Relaxed structures from a DFT study of S at the coincidence interface of Cu(111) with Ta-terminated trigonal Ta2N(0001)

They can include metastable forms and reference structures, such as a clean host or a free molecule. Learned potentials proposed many of the starting structures, and made any amorphous part.

A periodic cell (Cu90N18STa36), relaxed in r2SCAN with the first 31 atoms held:
145
Lattice="8.849 2.1896 0 -6.3207 6.5687 0 0 0 24.4581" pbc="T T T"
N 0.414 4.614 19.546
N 3.371 5.349 19.546
N 1.256 7.543 19.546
N -0.437 1.718 19.59
N 2.528 2.434 19.555
N 5.494 3.158 19.59
N -2.545 3.871 19.59
N -4.647 6.081 19.555
N -1.689 6.802 19.555
Ta 1.271 1.219 20.847
Ta 4.208 1.929 20.847
Ta -2.966 5.6 20.847
Ta 7.206 2.64 20.903
Ta -0.844 3.46 20.903
Ta 2.095 4.14 20.853
Ta 4.999 4.837 20.903
Ta 0.005 6.324 20.853
Ta 2.941 7.042 20.853
Cu 0.53 4.938 23.033
Cu 3.032 5.288 23.033
Cu -3.376 7.295 23.031
Cu 1.479 7.28 23.033
Cu 0.284 0.52 23.115
Cu 1.645 2.766 23.072
Cu 4.096 3.133 23.115
Cu -1.868 5.094 23.115
Cu -4.493 5.151 23.072
Cu -0.961 7.4 23.072
Cu -0.794 2.678 23.284
Cu 6.504 2.988 23.284
Cu 5.651 5.271 23.284
Cu 2.942 2.177 0.717
Cu 1.719 4.358 0.682
Cu 0.362 6.518 0.678
Cu -4.657 6.575 0.714
Cu -2.138 6.552 0.714
Cu 2.912 6.614 0.68
Cu 0.449 2.132 0.806
Cu 5.391 2.166 0.8
Cu 7.923 2.17 0.756
Cu -0.823 4.321 0.759
Cu -3.375 4.434 0.805
Cu 4.214 4.431 0.755
Cu 6.721 4.37 0.878
Cu -0.863 1.438 2.839
Cu 1.668 1.444 2.823
Cu 4.17 1.431 2.819
Cu -2.148 3.647 2.843
Cu 0.402 3.641 2.812
Cu 2.919 3.636 2.794
Cu 5.431 3.624 2.838
Cu -3.413 5.843 2.815
Cu -0.877 5.818 2.795
Cu 1.65 5.821 2.772
Cu 4.163 5.832 2.806
Cu 0.385 7.994 2.804
Cu 2.914 8.015 2.792
Cu 0.371 0.703 4.867
Cu -0.896 2.907 4.867
Cu 1.637 2.91 4.87
Cu 4.164 2.9 4.873
Cu 6.705 2.891 4.866
Cu -4.689 5.071 4.857
Cu -2.158 5.088 4.862
Cu 0.378 5.093 4.892
Cu 2.893 5.085 4.892
Cu 5.416 5.072 4.875
Cu -3.418 7.278 4.87
Cu -0.878 7.272 4.869
Cu 1.641 7.268 4.881
Cu 0.341 2.176 6.89
Cu 2.902 2.18 6.9
Cu 5.447 2.171 6.903
Cu -3.436 4.314 6.907
Cu -0.911 4.343 6.934
Cu 6.679 4.349 6.922
Cu -4.714 6.513 6.871
Cu -2.154 6.517 6.892
Cu 7.93 2.161 6.955
Cu 1.628 4.353 6.996
Cu 4.141 4.353 6.975
Cu 0.36 6.54 6.996
Cu 2.882 6.544 6.984
Cu 1.599 1.43 8.807
Cu 4.212 1.399 8.852
Cu -3.481 5.753 8.866
Cu -0.915 1.477 8.992
Cu -2.201 3.593 9.013
Cu 0.358 3.597 9.024
Cu 5.438 3.623 8.987
Cu -0.931 5.714 9.034
Cu 2.808 8.063 9.028
Cu 2.916 3.61 9.094
Cu 1.622 5.807 9.102
Cu 4.145 5.837 9.072
Cu 0.306 7.989 9.098
Cu -3.417 7.228 10.683
Cu 0.472 1.149 11.04
Cu 4.638 2.578 11.068
Cu -2.569 4.974 11.107
Cu -4.969 5.419 11.146
Cu 6.946 2.942 11.171
Cu -1.014 3.08 11.153
Cu 5.348 4.936 11.166
Cu 0.471 4.956 11.185
Cu 2.983 5.293 11.197
Cu -1.022 6.86 11.167
Cu 1.455 7.281 11.219
S 2.408 2.701 11.53
Ta -3.365 7.287 13.237
Ta 0.823 2.952 13.322
Ta -1.23 5.108 13.343
Ta 2.52 8.739 13.347
Ta 5.923 1.49 13.368
Ta -2.111 2.204 13.39
Ta 3.77 3.681 13.368
Ta 1.678 5.844 13.416
Ta 4.634 6.532 13.353
N -0.406 1.712 14.646
N 2.526 2.413 14.649
N -4.618 6.097 14.627
N -1.704 6.823 14.632
N 5.459 3.173 14.665
N -2.522 3.914 14.66
N 0.418 4.616 14.691
N 3.368 5.362 14.697
N 1.265 7.55 14.672
Ta 1.262 1.22 15.927
Ta 4.213 1.948 15.936
Ta 7.161 2.681 15.936
Ta -0.852 3.412 15.949
Ta 5.059 4.875 15.948
Ta -2.952 5.606 15.926
Ta -0.007 6.337 15.941
Ta 2.951 7.07 15.945
Ta 2.104 4.139 15.955
Ta 5.893 1.461 18.289
Ta 8.845 2.192 18.289
Ta 0.835 2.911 18.295
Ta 3.793 3.641 18.296
Ta 6.737 4.372 18.314
Ta -1.274 5.101 18.293
Ta 1.679 5.836 18.284
Ta 4.635 6.562 18.294
Ta -3.376 7.293 18.286

A periodic cell (Cu90N18STa36), relaxed in r2SCAN with the first 31 atoms held:
145
Lattice="8.849 2.1896 0 -6.3207 6.5687 0 0 0 24.4581" pbc="T T T"
N 0.414 4.614 19.546
N 3.371 5.349 19.546
N 1.256 7.543 19.546
N -0.437 1.718 19.59
N 2.528 2.434 19.555
N 5.494 3.158 19.59
N -2.545 3.871 19.59
N -4.647 6.081 19.555
N -1.689 6.802 19.555
Ta 1.271 1.219 20.847
Ta 4.208 1.929 20.847
Ta -2.966 5.6 20.847
Ta 7.206 2.64 20.903
Ta -0.844 3.46 20.903
Ta 2.095 4.14 20.853
Ta 4.999 4.837 20.903
Ta 0.005 6.324 20.853
Ta 2.941 7.042 20.853
Cu 0.53 4.938 23.033
Cu 3.032 5.288 23.033
Cu -3.376 7.295 23.031
Cu 1.479 7.28 23.033
Cu 0.284 0.52 23.115
Cu 1.645 2.766 23.072
Cu 4.096 3.133 23.115
Cu -1.868 5.094 23.115
Cu -4.493 5.151 23.072
Cu -0.961 7.4 23.072
Cu -0.794 2.678 23.284
Cu 6.504 2.988 23.284
Cu 5.651 5.271 23.284
Cu 2.956 2.183 0.721
Cu 1.734 4.365 0.684
Cu 0.377 6.528 0.685
Cu -4.641 6.582 0.721
Cu -2.124 6.56 0.721
Cu 2.928 6.621 0.685
Cu 0.461 2.141 0.811
Cu 5.407 2.174 0.81
Cu 7.938 2.178 0.763
Cu -0.807 4.33 0.763
Cu -3.357 4.441 0.81
Cu 4.23 4.438 0.763
Cu 6.736 4.378 0.887
Cu 4.196 1.445 2.832
Cu 1.695 1.456 2.832
Cu 2.946 3.647 2.801
Cu 0.431 3.653 2.821
Cu -0.852 5.834 2.802
Cu 1.678 5.837 2.776
Cu 4.194 5.849 2.818
Cu -3.384 5.853 2.832
Cu 0.41 8.01 2.819
Cu 2.941 8.03 2.801
Cu -0.837 1.451 2.856
Cu 5.457 3.641 2.855
Cu -2.115 3.662 2.856
Cu 0.413 0.721 4.888
Cu -0.85 2.92 4.891
Cu 1.674 2.923 4.888
Cu 4.199 2.917 4.889
Cu 6.735 2.911 4.891
Cu -4.65 5.099 4.885
Cu -2.112 5.109 4.889
Cu 0.414 5.113 4.89
Cu 2.933 5.104 4.889
Cu 5.464 5.104 4.891
Cu -3.38 7.295 4.888
Cu -0.845 7.293 4.887
Cu 1.681 7.289 4.887
Cu 0.399 2.189 6.944
Cu 2.944 2.2 6.931
Cu 5.477 2.193 6.944
Cu -3.381 4.362 6.943
Cu 6.731 4.374 6.948
Cu -4.662 6.561 6.929
Cu -2.107 6.551 6.93
Cu 7.974 2.184 6.959
Cu -0.844 4.356 6.96
Cu 1.675 4.378 6.987
Cu 4.212 4.392 6.959
Cu 0.414 6.561 6.986
Cu 2.935 6.562 6.986
Cu 1.643 1.503 8.926
Cu 4.26 1.454 8.925
Cu -3.413 5.784 8.925
Cu -0.873 1.479 9.031
Cu -2.132 3.618 9.031
Cu 5.496 3.648 9.031
Cu 3.027 3.719 9.023
Cu -0.835 5.72 9.025
Cu 2.828 8.064 9.022
Cu 0.459 3.607 9.097
Cu 1.674 5.834 9.096
Cu 4.208 5.896 9.095
Cu 0.353 7.999 9.095
S 2.94 0.73 10.639
Cu 0.489 1.171 11.148
Cu 4.539 2.631 11.146
Cu -2.539 4.96 11.145
Cu 6.918 2.928 11.175
Cu 2.098 3.022 11.156
Cu -0.957 3.08 11.175
Cu 5.378 4.94 11.174
Cu 0.499 4.962 11.21
Cu 3.022 5.266 11.21
Cu -4.944 5.433 11.153
Cu -0.981 6.882 11.156
Cu 1.502 7.297 11.209
Ta 2.939 0.73 13.104
Ta 5.926 1.48 13.371
Ta 0.793 2.945 13.37
Ta 3.749 3.685 13.361
Ta 6.73 4.378 13.398
Ta -1.23 5.119 13.361
Ta 1.673 5.84 13.417
Ta 4.621 6.526 13.367
Ta 2.503 8.713 13.363
N 2.521 2.39 14.6
N -4.611 6.107 14.602
N -1.734 6.831 14.602
N -0.421 1.686 14.651
N 5.446 3.163 14.652
N -2.53 3.912 14.65
N 0.418 4.627 14.696
N 3.355 5.359 14.694
N 1.254 7.535 14.696
Ta 1.261 1.216 15.911
Ta 4.197 1.945 15.912
Ta 7.151 2.68 15.934
Ta -0.854 3.407 15.933
Ta 2.099 4.133 15.937
Ta 5.05 4.869 15.934
Ta -2.96 5.609 15.91
Ta -0.015 6.33 15.939
Ta 2.945 7.062 15.94
Ta 5.893 1.462 18.288
Ta 8.843 2.191 18.289
Ta 0.833 2.91 18.285
Ta 3.792 3.641 18.289
Ta 6.736 4.374 18.309
Ta -1.275 5.099 18.288
Ta 1.679 5.834 18.279
Ta 4.635 6.561 18.287
Ta -3.376 7.292 18.284

A periodic cell (Cu90N18STa36), relaxed in r2SCAN with the first 31 atoms held:
145
Lattice="8.849 2.1896 0 -6.3207 6.5687 0 0 0 24.4581" pbc="T T T"
N 0.414 4.614 19.546
N 3.371 5.349 19.546
N 1.256 7.543 19.546
N -0.437 1.718 19.59
N 2.528 2.434 19.555
N 5.494 3.158 19.59
N -2.545 3.871 19.59
N -4.647 6.081 19.555
N -1.689 6.802 19.555
Ta 1.271 1.219 20.847
Ta 4.208 1.929 20.847
Ta -2.966 5.6 20.847
Ta 7.206 2.64 20.903
Ta -0.844 3.46 20.903
Ta 2.095 4.14 20.853
Ta 4.999 4.837 20.903
Ta 0.005 6.324 20.853
Ta 2.941 7.042 20.853
Cu 0.53 4.938 23.033
Cu 3.032 5.288 23.033
Cu -3.376 7.295 23.031
Cu 1.479 7.28 23.033
Cu 0.284 0.52 23.115
Cu 1.645 2.766 23.072
Cu 4.096 3.133 23.115
Cu -1.868 5.094 23.115
Cu -4.493 5.151 23.072
Cu -0.961 7.4 23.072
Cu -0.794 2.678 23.284
Cu 6.504 2.988 23.284
Cu 5.651 5.271 23.284
Cu 2.95 2.189 0.715
Cu 1.729 4.373 0.678
Cu 0.37 6.535 0.676
Cu -4.647 6.589 0.714
Cu -2.13 6.567 0.713
Cu 2.921 6.63 0.675
Cu 0.456 2.147 0.805
Cu 5.399 2.179 0.803
Cu 7.931 2.186 0.755
Cu -0.811 4.335 0.754
Cu -3.362 4.449 0.801
Cu 4.223 4.446 0.752
Cu 6.73 4.385 0.878
Cu -0.85 1.462 2.843
Cu 1.682 1.469 2.82
Cu 4.183 1.456 2.821
Cu -2.125 3.676 2.837
Cu 0.42 3.665 2.806
Cu 2.933 3.66 2.788
Cu 5.444 3.651 2.834
Cu -0.863 5.846 2.786
Cu -3.396 5.867 2.816
Cu 1.668 5.851 2.761
Cu 4.181 5.862 2.8
Cu 0.399 8.02 2.804
Cu 2.929 8.043 2.788
Cu 0.393 0.739 4.873
Cu 2.916 0.745 4.869
Cu -0.87 2.937 4.869
Cu 1.656 2.941 4.87
Cu 4.183 2.936 4.869
Cu 6.717 2.927 4.868
Cu -4.665 5.117 4.859
Cu -2.13 5.124 4.864
Cu 0.401 5.13 4.867
Cu 2.917 5.124 4.87
Cu 5.448 5.116 4.861
Cu -0.861 7.311 4.864
Cu 1.665 7.309 4.872
Cu 0.374 2.21 6.912
Cu 2.924 2.223 6.904
Cu 5.456 2.213 6.918
Cu -3.407 4.371 6.903
Cu -0.867 4.378 6.927
Cu 4.192 4.411 6.938
Cu 6.706 4.39 6.922
Cu -4.693 6.581 6.907
Cu -2.145 6.576 6.876
Cu 7.95 2.208 6.954
Cu 1.661 4.402 6.958
Cu 0.39 6.585 6.951
Cu 2.922 6.593 6.951
Cu 4.208 1.445 8.887
Cu 1.643 1.518 8.897
Cu -3.446 5.818 8.874
Cu -0.924 5.792 8.935
Cu -0.886 1.517 9.011
Cu -2.169 3.647 8.993
Cu 0.422 3.656 9.016
Cu 3.003 3.692 9.004
Cu 5.477 3.652 8.994
Cu 1.657 5.874 9.023
Cu 2.837 8.101 9.021
Cu 4.176 5.901 9.062
Cu 0.333 8.01 9.079
Cu -3.41 7.261 10.753
Cu 0.466 1.113 11.096
Cu 4.48 2.648 11.086
Cu 2.105 2.92 11.112
Cu -1.009 3.055 11.128
Cu -2.596 5 11.091
Cu -4.959 5.407 11.138
Cu -1.008 6.933 11.085
Cu 6.86 2.93 11.164
Cu 5.38 4.954 11.164
Cu 3.039 5.252 11.168
Cu 1.503 7.348 11.184
S 0.556 4.689 11.555
Ta -1.235 5.12 13.32
Ta -3.387 7.289 13.253
Ta 5.912 1.464 13.354
Ta -2.102 2.192 13.394
Ta 0.824 2.91 13.373
Ta 3.759 3.667 13.357
Ta 1.687 5.838 13.409
Ta 4.626 6.532 13.361
Ta 2.514 8.712 13.356
N 2.524 2.407 14.65
N 5.457 3.165 14.639
N -4.624 6.086 14.639
N -1.708 6.811 14.633
N -0.423 1.685 14.669
N -2.518 3.909 14.655
N 0.407 4.616 14.691
N 3.364 5.354 14.696
N 1.253 7.538 14.689
Ta 1.26 1.211 15.932
Ta 4.208 1.946 15.923
Ta 7.152 2.676 15.946
Ta 5.053 4.862 15.942
Ta -2.954 5.6 15.925
Ta -0.855 3.403 15.956
Ta 2.104 4.128 15.954
Ta -0.013 6.329 15.952
Ta 2.952 7.062 15.953
Ta 5.891 1.46 18.291
Ta 8.843 2.191 18.295
Ta 0.834 2.91 18.294
Ta 3.791 3.64 18.292
Ta 6.735 4.373 18.314
Ta -1.276 5.1 18.297
Ta 1.68 5.834 18.289
Ta 4.635 6.561 18.292
Ta -3.375 7.293 18.284

A periodic cell (Cu90N18STa36), relaxed in r2SCAN with the first 31 atoms held:
145
Lattice="8.849 2.1896 0 -6.3207 6.5687 0 0 0 24.4581" pbc="T T T"
N 0.414 4.614 19.546
N 3.371 5.349 19.546
N 1.256 7.543 19.546
N -0.437 1.718 19.59
N 2.528 2.434 19.555
N 5.494 3.158 19.59
N -2.545 3.871 19.59
N -4.647 6.081 19.555
N -1.689 6.802 19.555
Ta 1.271 1.219 20.847
Ta 4.208 1.929 20.847
Ta -2.966 5.6 20.847
Ta 7.206 2.64 20.903
Ta -0.844 3.46 20.903
Ta 2.095 4.14 20.853
Ta 4.999 4.837 20.903
Ta 0.005 6.324 20.853
Ta 2.941 7.042 20.853
Cu 0.53 4.938 23.033
Cu 3.032 5.288 23.033
Cu -3.376 7.295 23.031
Cu 1.479 7.28 23.033
Cu 0.284 0.52 23.115
Cu 1.645 2.766 23.072
Cu 4.096 3.133 23.115
Cu -1.868 5.094 23.115
Cu -4.493 5.151 23.072
Cu -0.961 7.4 23.072
Cu -0.794 2.678 23.284
Cu 6.504 2.988 23.284
Cu 5.651 5.271 23.284
Cu 2.951 2.184 0.713
Cu 1.731 4.367 0.676
Cu 0.372 6.529 0.676
Cu -4.647 6.583 0.717
Cu -2.13 6.563 0.71
Cu 2.922 6.624 0.676
Cu 0.458 2.14 0.804
Cu 5.399 2.177 0.803
Cu 7.932 2.18 0.755
Cu -0.812 4.33 0.755
Cu -3.362 4.445 0.802
Cu 4.225 4.442 0.754
Cu 6.732 4.38 0.878
Cu 4.186 1.447 2.818
Cu -0.846 1.454 2.842
Cu 1.687 1.46 2.819
Cu 5.45 3.644 2.838
Cu -2.126 3.666 2.84
Cu 0.423 3.656 2.802
Cu 2.937 3.651 2.785
Cu -0.863 5.839 2.781
Cu 1.669 5.84 2.762
Cu -3.393 5.857 2.82
Cu 4.184 5.853 2.805
Cu 0.401 8.013 2.803
Cu 2.931 8.032 2.789
Cu 0.403 0.725 4.865
Cu 2.926 0.731 4.872
Cu -0.864 2.93 4.867
Cu 1.659 2.929 4.864
Cu 4.19 2.924 4.865
Cu 6.728 2.917 4.869
Cu -4.663 5.103 4.868
Cu -2.125 5.113 4.868
Cu 0.395 5.118 4.857
Cu 2.919 5.11 4.871
Cu 5.452 5.106 4.87
Cu -0.857 7.3 4.863
Cu 1.667 7.292 4.87
Cu 0.373 2.194 6.911
Cu 2.925 2.212 6.888
Cu 5.475 2.203 6.91
Cu 7.975 2.189 6.932
Cu -3.396 4.36 6.913
Cu -0.869 4.362 6.947
Cu 1.636 4.394 6.936
Cu 4.199 4.397 6.934
Cu 6.719 4.38 6.921
Cu -4.68 6.566 6.903
Cu -2.124 6.554 6.893
Cu 0.394 6.558 6.954
Cu 2.918 6.57 6.974
Cu 1.652 1.516 8.883
Cu 4.218 1.461 8.85
Cu 2.958 3.717 8.929
Cu -3.439 5.808 8.88
Cu -0.898 1.476 9.007
Cu -2.161 3.618 9.016
Cu 5.463 3.658 8.995
Cu -0.899 5.755 9
Cu 0.375 7.998 9.014
Cu 2.86 8.094 9.016
Cu 0.417 3.615 9.056
Cu 1.649 5.842 9.079
Cu 4.189 5.883 9.072
Cu -3.391 7.281 10.727
Cu 0.501 1.121 11.093
Cu 6.857 2.938 11.138
Cu 2.027 3.023 11.067
Cu -2.493 5.007 11.098
Cu -4.895 5.412 11.119
Cu -0.908 6.855 11.121
Cu -0.97 3.041 11.165
Cu 0.494 4.935 11.192
Cu 5.375 4.996 11.166
Cu 2.99 5.298 11.186
Cu 1.525 7.325 11.185
S 4.465 2.314 11.467
Ta 3.765 3.648 13.34
Ta 4.628 6.522 13.342
Ta -3.391 7.288 13.261
Ta 2.501 8.717 13.337
Ta 5.917 1.483 13.392
Ta -2.086 2.214 13.417
Ta 0.803 2.94 13.352
Ta -1.227 5.113 13.355
Ta 1.678 5.835 13.391
N 2.521 2.412 14.649
N -4.634 6.082 14.625
N -0.406 1.676 14.659
N 5.452 3.164 14.673
N -2.538 3.919 14.66
N 0.422 4.62 14.69
N 3.36 5.358 14.679
N -1.715 6.819 14.651
N 1.266 7.537 14.692
Ta 1.259 1.212 15.924
Ta 4.205 1.946 15.945
Ta -0.855 3.401 15.931
Ta 2.099 4.132 15.947
Ta 5.048 4.867 15.943
Ta -2.956 5.599 15.925
Ta -0.009 6.324 15.947
Ta 7.159 2.677 15.95
Ta 2.95 7.063 15.953
Ta -0.005 0.005 18.294
Ta 5.892 1.459 18.295
Ta 0.835 2.911 18.286
Ta 3.792 3.642 18.298
Ta 6.736 4.374 18.31
Ta -1.276 5.099 18.29
Ta 1.678 5.834 18.283
Ta 4.634 6.563 18.292
Ta -3.376 7.292 18.286

A periodic cell (Cu90N18STa36), relaxed in r2SCAN with the first 31 atoms held:
145
Lattice="8.849 2.1896 0 -6.3207 6.5687 0 0 0 24.4581" pbc="T T T"
N 0.414 4.614 19.546
N 3.371 5.349 19.546
N 1.256 7.543 19.546
N -0.437 1.718 19.59
N 2.528 2.434 19.555
N 5.494 3.158 19.59
N -2.545 3.871 19.59
N -4.647 6.081 19.555
N -1.689 6.802 19.555
Ta 1.271 1.219 20.847
Ta 4.208 1.929 20.847
Ta -2.966 5.6 20.847
Ta 7.206 2.64 20.903
Ta -0.844 3.46 20.903
Ta 2.095 4.14 20.853
Ta 4.999 4.837 20.903
Ta 0.005 6.324 20.853
Ta 2.941 7.042 20.853
Cu 0.53 4.938 23.033
Cu 3.032 5.288 23.033
Cu -3.376 7.295 23.031
Cu 1.479 7.28 23.033
Cu 0.284 0.52 23.115
Cu 1.645 2.766 23.072
Cu 4.096 3.133 23.115
Cu -1.868 5.094 23.115
Cu -4.493 5.151 23.072
Cu -0.961 7.4 23.072
Cu -0.794 2.678 23.284
Cu 6.504 2.988 23.284
Cu 5.651 5.271 23.284
Cu 2.948 2.176 0.711
Cu 1.727 4.36 0.677
Cu 0.367 6.523 0.673
Cu -4.648 6.577 0.717
Cu -2.133 6.555 0.714
Cu 2.921 6.619 0.675
Cu 0.455 2.132 0.804
Cu 5.397 2.17 0.8
Cu 7.928 2.173 0.754
Cu -0.815 4.324 0.754
Cu -3.366 4.437 0.805
Cu 4.221 4.436 0.752
Cu 6.73 4.373 0.877
Cu -0.851 1.442 2.84
Cu 1.682 1.447 2.824
Cu 4.181 1.435 2.815
Cu 0.415 3.643 2.804
Cu 2.931 3.636 2.781
Cu 5.442 3.631 2.835
Cu -2.129 3.653 2.838
Cu -3.398 5.844 2.822
Cu -0.866 5.825 2.789
Cu 1.661 5.83 2.753
Cu 4.177 5.84 2.805
Cu 0.394 8 2.803
Cu 2.926 8.021 2.785
Cu 0.393 0.71 4.866
Cu -0.875 2.91 4.871
Cu 1.653 2.916 4.867
Cu 4.179 2.905 4.862
Cu 6.717 2.902 4.865
Cu -4.673 5.085 4.861
Cu -2.131 5.093 4.869
Cu 0.395 5.096 4.866
Cu 2.901 5.091 4.857
Cu 5.442 5.09 4.865
Cu -3.397 7.283 4.872
Cu -0.866 7.28 4.864
Cu 1.658 7.276 4.865
Cu 0.37 2.179 6.904
Cu 2.918 2.188 6.899
Cu 5.452 2.178 6.901
Cu 7.955 2.166 6.932
Cu -3.408 4.34 6.906
Cu -0.868 4.346 6.947
Cu 4.164 4.382 6.911
Cu 6.702 4.362 6.923
Cu -4.683 6.545 6.889
Cu -2.131 6.528 6.903
Cu 0.386 6.531 6.946
Cu 1.643 4.359 6.985
Cu 2.909 6.54 6.953
Cu 4.208 1.415 8.883
Cu 1.636 1.475 8.872
Cu 5.426 3.634 8.942
Cu -3.452 5.789 8.881
Cu -0.91 1.458 8.974
Cu -2.17 3.604 9.005
Cu 2.988 3.659 9.007
Cu -0.898 5.727 9.021
Cu 0.317 7.969 8.992
Cu 2.852 8.047 8.974
Cu 0.412 3.584 9.084
Cu 1.647 5.827 9.074
Cu 4.185 5.861 9.057
Cu -3.42 7.265 10.745
Cu 0.536 1.127 11.066
Cu 4.463 2.614 11.059
Cu 2.039 2.989 11.127
Cu -2.57 4.965 11.094
Cu 5.342 4.954 11.138
Cu -4.962 5.375 11.118
Cu -1.067 6.858 11.145
Cu -0.948 3.125 11.166
Cu 0.5 4.983 11.195
Cu 2.997 5.229 11.187
Cu 1.444 7.281 11.163
S 7.138 2.9 11.513
Ta -3.371 7.297 13.24
Ta 5.923 1.498 13.345
Ta 3.736 3.677 13.348
Ta -1.24 5.115 13.336
Ta 4.638 6.532 13.347
Ta 0.823 2.956 13.375
Ta 6.726 4.365 13.422
Ta 1.686 5.841 13.399
Ta 2.519 8.727 13.373
N 2.528 2.405 14.638
N -4.614 6.088 14.631
N -1.701 6.826 14.622
N -0.419 1.689 14.675
N 5.453 3.158 14.681
N -2.527 3.917 14.662
N 0.41 4.637 14.685
N 3.371 5.363 14.686
N 1.252 7.546 14.7
Ta 1.265 1.215 15.929
Ta 4.206 1.946 15.929
Ta -0.848 3.409 15.945
Ta 2.103 4.132 15.934
Ta 5.051 4.873 15.946
Ta -2.952 5.605 15.932
Ta -0.01 6.329 15.946
Ta 2.952 7.061 15.948
Ta 7.16 2.679 15.968
Ta 5.891 1.459 18.296
Ta 8.844 2.191 18.298
Ta 0.835 2.911 18.288
Ta 3.794 3.642 18.289
Ta 6.737 4.375 18.317
Ta -1.275 5.101 18.293
Ta 1.68 5.833 18.28
Ta 4.635 6.564 18.29
Ta -3.377 7.296 18.285

A periodic cell (Cu90N18STa36), relaxed in r2SCAN with the first 31 atoms held:
145
Lattice="8.849 2.1896 0 -6.3207 6.5687 0 0 0 24.4581" pbc="T T T"
N 0.414 4.614 19.546
N 3.371 5.349 19.546
N 1.256 7.543 19.546
N -0.437 1.718 19.59
N 2.528 2.434 19.555
N 5.494 3.158 19.59
N -2.545 3.871 19.59
N -4.647 6.081 19.555
N -1.689 6.802 19.555
Ta 1.271 1.219 20.847
Ta 4.208 1.929 20.847
Ta -2.966 5.6 20.847
Ta 7.206 2.64 20.903
Ta -0.844 3.46 20.903
Ta 2.095 4.14 20.853
Ta 4.999 4.837 20.903
Ta 0.005 6.324 20.853
Ta 2.941 7.042 20.853
Cu 0.53 4.938 23.033
Cu 3.032 5.288 23.033
Cu -3.376 7.295 23.031
Cu 1.479 7.28 23.033
Cu 0.284 0.52 23.115
Cu 1.645 2.766 23.072
Cu 4.096 3.133 23.115
Cu -1.868 5.094 23.115
Cu -4.493 5.151 23.072
Cu -0.961 7.4 23.072
Cu -0.794 2.678 23.284
Cu 6.504 2.988 23.284
Cu 5.651 5.271 23.284
Cu 2.956 2.191 0.718
Cu 1.732 4.374 0.68
Cu 0.377 6.538 0.682
Cu -4.643 6.591 0.718
Cu -2.125 6.569 0.716
Cu 2.927 6.63 0.68
Cu 0.462 2.149 0.808
Cu 5.407 2.183 0.807
Cu 7.936 2.189 0.763
Cu -0.807 4.338 0.758
Cu 4.229 4.447 0.758
Cu -3.357 4.452 0.804
Cu -2.112 2.199 0.883
Cu 1.695 1.47 2.823
Cu 4.198 1.462 2.826
Cu -2.115 3.682 2.847
Cu 0.429 3.67 2.813
Cu 2.943 3.664 2.793
Cu 5.459 3.657 2.845
Cu -3.384 5.87 2.825
Cu -0.852 5.852 2.793
Cu 1.677 5.853 2.769
Cu 4.195 5.865 2.81
Cu 0.412 8.026 2.815
Cu 2.938 8.045 2.796
Cu -0.835 1.472 2.852
Cu 0.413 0.741 4.881
Cu 2.937 0.751 4.87
Cu -0.852 2.946 4.885
Cu 1.673 2.942 4.872
Cu 4.202 2.944 4.873
Cu 6.742 2.936 4.879
Cu -4.651 5.118 4.874
Cu -2.113 5.131 4.88
Cu 0.42 5.132 4.883
Cu 2.939 5.129 4.876
Cu 5.466 5.122 4.88
Cu -0.84 7.315 4.879
Cu 1.682 7.309 4.885
Cu -2.112 2.225 6.947
Cu 0.398 2.221 6.928
Cu 2.946 2.229 6.905
Cu 5.484 2.24 6.919
Cu -3.39 4.384 6.929
Cu -0.849 4.384 6.934
Cu -4.664 6.582 6.91
Cu -2.139 6.596 6.895
Cu 7.98 2.218 6.961
Cu 1.708 4.389 6.961
Cu 4.219 4.424 6.952
Cu 0.422 6.604 6.964
Cu 2.935 6.59 6.986
Cu 1.686 1.51 8.896
Cu 4.217 1.515 8.887
Cu -3.452 5.844 8.915
Cu -0.856 1.529 9.033
Cu 3.05 3.717 9.028
Cu 5.516 3.682 9.019
S -0.595 5.67 8.998
Cu 2.855 8.12 9.035
Cu 0.511 3.585 9.122
Cu -2.137 3.674 9.056
Cu 1.747 5.864 9.121
Cu 4.227 5.92 9.099
Cu 0.368 8.08 9.097
Cu 2.954 0.75 10.768
Cu 0.537 1.201 11.118
Cu 4.572 2.59 11.11
Cu -0.97 6.822 11.063
Cu 6.951 2.933 11.178
Cu 2.153 3.017 11.156
Cu -0.966 3.076 11.217
Cu 5.4 4.927 11.177
Cu -2.632 4.983 11.21
Cu 3.057 5.289 11.225
Cu -4.96 5.47 11.159
Cu 1.501 7.297 11.23
Cu 0.568 4.914 11.268
Ta -3.391 7.292 13.25
Ta 3.761 3.667 13.344
Ta -0.411 8.023 13.318
Ta 0.809 2.932 13.351
Ta 6.726 4.371 13.4
Ta -1.235 5.115 13.364
Ta 1.681 5.842 13.413
Ta 4.613 6.529 13.373
Ta 2.508 8.734 13.356
N 2.518 2.412 14.628
N 5.458 3.147 14.645
N -4.632 6.088 14.633
N -1.71 6.823 14.623
N -0.424 1.689 14.656
N -2.529 3.9 14.653
N 0.418 4.613 14.685
N 3.365 5.343 14.691
N 1.245 7.55 14.682
Ta 1.258 1.212 15.919
Ta 4.205 1.941 15.912
Ta 7.152 2.675 15.943
Ta -0.853 3.401 15.939
Ta 2.101 4.127 15.94
Ta 5.052 4.865 15.941
Ta -2.958 5.599 15.915
Ta -0.015 6.325 15.936
Ta 2.945 7.058 15.942
Ta 5.891 1.459 18.29
Ta 8.844 2.19 18.29
Ta 0.835 2.909 18.288
Ta 3.792 3.639 18.29
Ta 6.737 4.373 18.312
Ta -1.276 5.101 18.287
Ta 1.679 5.834 18.281
Ta 4.634 6.562 18.287
Ta -3.376 7.292 18.278
